Relaxed structures: Pnma Ru2Si(001) on Cc Cu2SiSe3(010)

2 cells of Ru2Si(001) on 1 of Cu2SiSe3(010), with [110] along [100]; the film is strained by +2.7% and −2.8% in the plane and +0.6% along its normal. The learned potential PET-MAD placed the film on the substrate, for up to three pairs of terminations. DFT then relaxed up to 6 Å on each side of the interface, with the rest of the substrate held and the rest of the film rigid, and the same atoms of each slab alone.

The interface (16 Cu, 32 Ru, 24 Se and 24 Si atoms), relaxed in r2SCAN+rVV10:
96
Lattice="6.6531 0 0 2.1079 6.3166 0 0 0 50.4" pbc="T T F"
Se 4.475 5.409 6.909
Se 6.721 2.44 7.068
Si 4.844 3.396 7.764
Cu 0.564 0.263 7.914
Cu 5.365 6.154 9.008
Se 3.399 2.298 9.061
Cu 1.105 3.074 9.154
Se 7.728 5.5 9.28
Cu 4.363 3.161 11.069
Se 4.387 5.552 11.123
Si 2.21 6.156 11.098
Se 6.661 2.242 11.177
Se 7.708 5.404 13.021
Se 3.349 2.386 13.091
Si 1.179 3.006 13.092
Cu 5.435 6.314 13.117
Se 6.693 2.358 14.93
Cu 2.163 6.3 14.965
Cu 4.435 3.141 15.081
Se 4.42 5.517 15.115
Cu 1.054 3.156 16.929
Se 3.327 2.246 17.024
Se 7.73 5.544 16.955
Si 5.559 6.164 16.953
Se 6.676 2.386 18.934
Si 4.506 3.006 18.935
Se 4.381 5.404 18.864
Cu 2.108 6.314 18.959
Se 3.366 2.358 20.773
Cu 5.489 6.3 20.808
Cu 1.109 3.141 20.923
Se 7.747 5.517 20.958
Cu 4.381 3.156 22.771
Se 4.403 5.544 22.797
Si 2.233 6.164 22.796
Se 6.654 2.246 22.867
Si 1.221 3.033 24.732
Se 7.685 5.419 24.674
Cu 3.237 0.034 24.846
Se 3.374 2.417 24.887
Cu 0.286 0.029 26.41
Se 6.602 2.359 26.464
Se 4.46 5.325 26.823
Cu 4.406 2.96 27.394
Cu 6.696 3.653 28.494
Se 7.911 6.035 28.479
Se 2.557 2.495 28.816
Si 5.574 5.722 28.782
Ru 4.359 1.254 29.88
Ru 1.871 4.353 30.178
Si 6.196 2.586 30.508
Si 3.715 5.688 30.567
Ru 6.026 5.005 31.025
Ru 1.795 1.752 31.095
Ru 4.01 3.382 31.687
Ru 6.216 0.332 31.764
Si 4.008 1.038 32.327
Si 1.969 4.385 32.581
Ru 6.634 2.948 32.803
Ru 4.188 5.976 32.865
Ru 2.479 2.311 33.698
Ru 6.79 5.476 33.713
Si 4.795 3.982 34.008
Si 0.442 0.908 34.054
Ru 4.968 1.736 34.807
Ru 2.697 4.895 34.879
Ru 2.785 0.163 35.403
Ru 7.165 3.321 35.403
Si 2.653 2.451 36.2
Si 7.034 5.609 36.2
Ru 0.273 0.75 36.516
Ru 4.654 3.908 36.516
Ru 4.341 1.263 37.438
Ru 2.068 4.422 37.438
Si 6.345 2.724 37.747
Si 4.072 5.883 37.747
Ru 1.832 1.851 38.547
Ru 6.213 5.01 38.547
Ru 6.289 0.274 39.099
Ru 4.017 3.432 39.099
Si 4.159 1.135 39.91
Si 1.886 4.293 39.91
Ru 6.537 2.85 40.256
Ru 4.264 6.008 40.256
Ru 2.469 2.314 41.128
Ru 6.849 5.473 41.128
Si 0.413 0.834 41.354
Si 4.793 3.992 41.354
Ru 4.945 1.705 42.288
Ru 2.672 4.863 42.288
Ru 2.8 0.152 42.817
Ru 7.18 3.311 42.817
Si 2.993 2.698 43.477
Si 7.373 5.856 43.477
Ru 0.628 0.985 43.65
Ru 5.009 4.144 43.65

The strained slab of Pnma Ru2Si(001) alone (32 Ru and 16 Si atoms), relaxed in r2SCAN+rVV10:
48
Lattice="6.6531 0 0 2.1079 6.3166 0 0 0 26.88" pbc="T T F"
Ru 4.134 0.989 6.729
Ru 1.862 4.147 6.729
Si 6.159 2.449 6.935
Si 3.886 5.607 6.935
Ru 1.904 1.78 7.604
Ru 6.285 4.938 7.604
Ru 6.445 0.257 8.107
Ru 4.172 3.415 8.107
Si 4.356 1.15 9.046
Si 2.083 4.308 9.046
Ru 6.676 2.821 9.28
Ru 4.404 5.98 9.28
Ru 2.59 2.275 10.127
Ru 6.97 5.433 10.127
Si 0.583 0.826 10.488
Si 4.963 3.984 10.488
Ru 5.124 1.703 11.318
Ru 2.851 4.861 11.318
Ru 2.926 0.121 11.866
Ru 7.306 3.279 11.866
Si 2.794 2.409 12.663
Si 7.175 5.567 12.663
Ru 0.414 0.708 12.979
Ru 4.795 3.866 12.979
Ru 4.482 1.221 13.901
Ru 2.209 4.38 13.901
Si 6.486 2.682 14.211
Si 4.213 5.841 14.211
Ru 1.973 1.809 15.01
Ru 6.354 4.968 15.01
Ru 6.431 0.232 15.562
Ru 4.158 3.39 15.562
Si 4.3 1.093 16.373
Si 2.027 4.251 16.373
Ru 6.678 2.808 16.719
Ru 4.405 5.966 16.719
Ru 2.61 2.272 17.591
Ru 6.99 5.431 17.591
Si 0.554 0.791 17.817
Si 4.934 3.95 17.817
Ru 5.086 1.663 18.752
Ru 2.814 4.821 18.752
Ru 2.941 0.11 19.28
Ru 7.321 3.269 19.28
Si 3.134 2.656 19.94
Si 7.514 5.814 19.94
Ru 0.769 0.943 20.113
Ru 5.15 4.102 20.113
